Relaxed surfaces of CuNi7Ge4 (Pm)

Miller indices refer to the conventional cell with roughly a = 5.1 Å, b = 3.9 Å, c = 7.2 Å, beta = 90.3°. A slab's termination, or an adsorbate's site, needn't be the most stable one. Unless it was free, the lattice is the bulk crystal's, which may come from another functional.

A (100) slab (2 Cu, 8 Ge and 14 Ni atoms), relaxed in r2SCAN with the first 10 atoms held:
24
Lattice="3.8459 0 0 0 7.2054 0 0 0 23.8688" pbc="T T F"
Ni 1.923 0.452 10.4
Ge 1.923 2.845 10.406
Ge 0 6.363 10.85
Ni 0 4.027 11.01
Cu 0 1.591 11.74
Ni 1.923 5.696 12.129
Ni 1.923 3.145 12.806
Ge 1.923 0.768 13.092
Ge 0 4.398 13.368
Ni 0 6.748 13.574
Ni 1.923 5.775 7.357
Ge 0 4.487 7.769
Ge 1.923 0.846 7.952
Ni 1.923 3.218 8.066
Ni 0 6.777 8.595
Ni 0 2.008 9.175
Ni 1.923 5.159 9.676
Ni 0 2.062 14.161
Ni 1.923 5.187 14.673
Ni 1.923 0.405 15.367
Ni 0 4.01 15.735
Ge 1.923 2.779 15.858
Ge 0 6.32 15.997
Cu 0 1.459 16.542

A (100) slab (2 Cu, 8 Ge and 14 Ni atoms), relaxed in r2SCAN with the first 12 atoms held:
24
Lattice="3.8459 0 0 0 7.2054 0 0 0 23.8688" pbc="T T F"
Ni 1.923 5.775 6.107
Ge 0 4.487 6.519
Ge 1.923 0.846 6.702
Ni 1.923 3.218 6.816
Ni 0 6.777 7.345
Ni 0 2.008 7.925
Ni 1.923 5.159 8.426
Ni 1.923 0.452 9.15
Ge 1.923 2.845 9.156
Ge 0 6.363 9.6
Ni 0 4.027 9.76
Cu 0 1.591 10.49
Ni 1.923 5.744 10.959
Ni 1.923 3.146 11.49
Ge 1.923 0.791 11.909
Ge 0 4.38 12.143
Ni 0 6.711 12.481
Ni 0 2.065 12.913
Ni 1.923 5.134 13.472
Ni 1.923 0.354 14.178
Ni 0 3.973 14.529
Ge 1.923 2.745 14.686
Ge 0 6.269 14.852
Cu 0 1.422 15.308

A (100) slab (2 Cu, 8 Ge and 14 Ni atoms), relaxed in r2SCAN with the first 12 atoms held:
24
Lattice="3.8459 0 0 0 7.2054 0 0 0 23.8688" pbc="T T F"
Cu 0 1.459 6.077
Ge 0 6.32 6.622
Ge 1.923 2.779 6.761
Ni 0 4.01 6.884
Ni 1.923 0.405 7.252
Ni 1.923 5.187 7.946
Ni 0 2.062 8.458
Ni 0 6.748 9.045
Ge 0 4.398 9.251
Ge 1.923 0.768 9.526
Ni 1.923 3.145 9.812
Ni 1.923 5.696 10.49
Cu 0 1.52 10.966
Ni 0 3.998 11.528
Ge 0 6.312 11.838
Ge 1.923 2.857 12.251
Ni 1.923 0.454 12.357
Ni 1.923 5.139 12.949
Ni 0 2.046 13.499
Ni 0 6.805 14.079
Ni 1.923 3.237 14.606
Ge 1.923 0.876 14.756
Ge 0 4.503 14.926
Ni 1.923 5.792 15.279

A (100) slab with H added as an adsorbate (4 Cu, 16 Ge, 1 H and 28 Ni atoms), relaxed in r2SCAN with the first 24 atoms held:
49
Lattice="-7.6918 0 0 -3.8459 -7.2054 0 0 0 23.8688" pbc="T T F"
Cu -7.692 -5.747 6.077
Cu -3.846 -5.747 6.077
Ge -7.692 -0.885 6.622
Ge -3.846 -0.885 6.622
Ge -9.615 -4.427 6.761
Ge -5.769 -4.427 6.761
Ni -7.692 -3.196 6.884
Ni -3.846 -3.196 6.884
Ni -9.615 -6.8 7.252
Ni -5.769 -6.8 7.252
Ni -5.769 -2.018 7.946
Ni -1.923 -2.018 7.946
Ni -7.692 -5.144 8.458
Ni -3.846 -5.144 8.458
Ni -7.692 -0.457 9.045
Ni -3.846 -0.457 9.045
Ge -7.692 -2.808 9.251
Ge -3.846 -2.808 9.251
Ge -9.615 -6.437 9.526
Ge -5.769 -6.437 9.526
Ni -9.615 -4.06 9.812
Ni -5.769 -4.06 9.812
Ni -5.769 -1.509 10.49
Ni -1.923 -1.509 10.49
Cu -7.695 -5.715 10.972
Cu -3.843 -5.715 10.972
Ni -7.694 -3.226 11.526
Ni -3.844 -3.226 11.526
Ge -7.696 -0.904 11.847
Ge -3.841 -0.904 11.847
Ge -5.769 -4.398 12.224
Ge -9.615 -4.384 12.269
Ni -9.615 -6.786 12.399
Ni -5.769 -6.77 12.405
Ni -5.769 -2.117 12.936
Ni -1.923 -2.118 12.939
Ni -7.719 -5.165 13.504
Ni -3.819 -5.165 13.504
Ni -7.712 -0.407 14.098
Ni -3.826 -0.407 14.098
Ni -5.769 -4.051 14.581
Ge -7.655 -2.722 14.711
Ge -3.883 -2.722 14.711
Ge -5.769 -6.403 14.825
Ge -9.615 -6.344 14.807
Ni -9.615 -3.984 14.754
Ni -1.923 -1.547 15.346
Ni -5.769 -1.435 15.252
H -1.923 -3.011 16.088

A (100) slab with H added as an adsorbate (4 Cu, 16 Ge, 1 H and 28 Ni atoms), relaxed in r2SCAN with the first 24 atoms held:
49
Lattice="-7.6918 0 0 -3.8459 -7.2054 0 0 0 23.8688" pbc="T T F"
Ni -5.769 -1.43 6.107
Ni -1.923 -1.43 6.107
Ge -7.692 -2.719 6.519
Ge -3.846 -2.719 6.519
Ge -9.615 -6.359 6.702
Ge -5.769 -6.359 6.702
Ni -9.615 -3.988 6.816
Ni -5.769 -3.988 6.816
Ni -7.692 -0.429 7.345
Ni -3.846 -0.429 7.345
Ni -7.692 -5.198 7.925
Ni -3.846 -5.198 7.925
Ni -5.769 -2.046 8.426
Ni -1.923 -2.046 8.426
Ni -9.615 -6.754 9.15
Ni -5.769 -6.754 9.15
Ge -9.615 -4.36 9.156
Ge -5.769 -4.36 9.156
Ge -7.692 -0.842 9.6
Ge -3.846 -0.842 9.6
Ni -7.692 -3.178 9.76
Ni -3.846 -3.178 9.76
Cu -7.692 -5.615 10.49
Cu -3.846 -5.615 10.49
Ni -5.778 -1.465 10.964
Ni -1.913 -1.465 10.964
Ni -9.62 -4.056 11.497
Ni -5.764 -4.056 11.497
Ge -9.625 -6.425 11.893
Ge -5.759 -6.425 11.893
Ge -7.692 -2.796 12.121
Ge -3.846 -2.816 12.166
Ni -7.692 -0.496 12.521
Ni -3.846 -0.472 12.476
Ni -7.692 -5.117 12.89
Ni -3.846 -5.113 12.939
Ni -5.714 -2.07 13.483
Ni -1.977 -2.07 13.483
Ni -9.638 -6.834 14.182
Ni -5.745 -6.834 14.182
Ge -9.595 -4.446 14.455
Ge -5.788 -4.446 14.455
Ni -7.692 -3.162 14.495
Ni -3.846 -3.257 14.788
Ge -7.692 -0.867 14.905
Ge -3.846 -0.93 14.857
Cu -7.692 -5.761 15.261
Cu -3.846 -5.681 15.421
H -3.846 -4.086 16.14

A (100) slab with H added as an adsorbate (4 Cu, 16 Ge, 1 H and 28 Ni atoms), relaxed in r2SCAN with the first 24 atoms held:
49
Lattice="-7.6918 0 0 -3.8459 -7.2054 0 0 0 23.8688" pbc="T T F"
Cu -7.692 -5.747 6.077
Cu -3.846 -5.747 6.077
Ge -7.692 -0.885 6.622
Ge -3.846 -0.885 6.622
Ge -9.615 -4.427 6.761
Ge -5.769 -4.427 6.761
Ni -7.692 -3.196 6.884
Ni -3.846 -3.196 6.884
Ni -9.615 -6.8 7.252
Ni -5.769 -6.8 7.252
Ni -5.769 -2.018 7.946
Ni -1.923 -2.018 7.946
Ni -7.692 -5.144 8.458
Ni -3.846 -5.144 8.458
Ni -7.692 -0.457 9.045
Ni -3.846 -0.457 9.045
Ge -7.692 -2.808 9.251
Ge -3.846 -2.808 9.251
Ge -9.615 -6.437 9.526
Ge -5.769 -6.437 9.526
Ni -9.615 -4.06 9.812
Ni -5.769 -4.06 9.812
Ni -5.769 -1.509 10.49
Ni -1.923 -1.509 10.49
Cu -3.846 -5.697 10.938
Cu -7.692 -5.703 10.986
Ni -7.692 -3.221 11.52
Ni -3.846 -3.225 11.52
Ge -7.692 -0.877 11.806
Ge -3.846 -0.944 11.923
Ge -9.619 -4.354 12.272
Ge -5.764 -4.354 12.272
Ni -9.586 -6.761 12.375
Ni -5.797 -6.761 12.375
Ni -5.837 -2.074 12.942
Ni -1.855 -2.074 12.942
Ni -3.846 -5.286 13.402
Ni -7.692 -5.053 13.577
Ni -7.692 -0.448 14.048
Ni -3.846 -0.427 14.157
H -3.846 -4.236 14.654
Ni -5.566 -3.945 14.661
Ni -2.125 -3.945 14.661
Ge -9.615 -6.346 14.765
Ge -5.769 -6.346 14.765
Ge -7.692 -2.826 14.761
Ni -5.854 -1.435 15.296
Ni -1.838 -1.435 15.296
Ge -3.846 -2.427 15.562

A (100) slab with H added as an adsorbate (4 Cu, 16 Ge, 1 H and 28 Ni atoms), relaxed in r2SCAN with the first 24 atoms held:
49
Lattice="-7.6918 0 0 -3.8459 -7.2054 0 0 0 23.8688" pbc="T T F"
Ni -5.769 -1.43 6.107
Ni -1.923 -1.43 6.107
Ge -7.692 -2.719 6.519
Ge -3.846 -2.719 6.519
Ge -9.615 -6.359 6.702
Ge -5.769 -6.359 6.702
Ni -9.615 -3.988 6.816
Ni -5.769 -3.988 6.816
Ni -7.692 -0.429 7.345
Ni -3.846 -0.429 7.345
Ni -7.692 -5.198 7.925
Ni -3.846 -5.198 7.925
Ni -5.769 -2.046 8.426
Ni -1.923 -2.046 8.426
Ni -9.615 -6.754 9.15
Ni -5.769 -6.754 9.15
Ge -9.615 -4.36 9.156
Ge -5.769 -4.36 9.156
Ge -7.692 -0.842 9.6
Ge -3.846 -0.842 9.6
Ni -7.692 -3.178 9.76
Ni -3.846 -3.178 9.76
Cu -7.692 -5.615 10.49
Cu -3.846 -5.615 10.49
Ni -5.762 -1.453 10.954
Ni -1.93 -1.453 10.954
Ni -9.614 -4.07 11.482
Ni -5.77 -4.07 11.482
Ge -9.601 -6.422 11.936
Ge -5.783 -6.422 11.936
Ge -7.692 -2.83 12.133
Ge -3.846 -2.842 12.163
Ni -7.692 -0.475 12.461
Ni -3.846 -0.531 12.546
Ni -7.692 -5.157 12.908
Ni -3.846 -5.099 12.961
Ni -5.788 -2.112 13.432
Ni -1.904 -2.112 13.432
Ni -9.616 -6.909 14.214
Ni -5.767 -6.909 14.214
Ni -7.692 -3.281 14.529
Ge -9.625 -4.494 14.653
Ge -5.759 -4.494 14.653
Ni -3.846 -3.228 14.663
Ge -7.692 -0.991 14.821
Ge -3.846 -0.938 14.907
Cu -7.692 -5.795 15.318
Cu -3.846 -5.828 15.317
H -3.846 -2.403 15.992
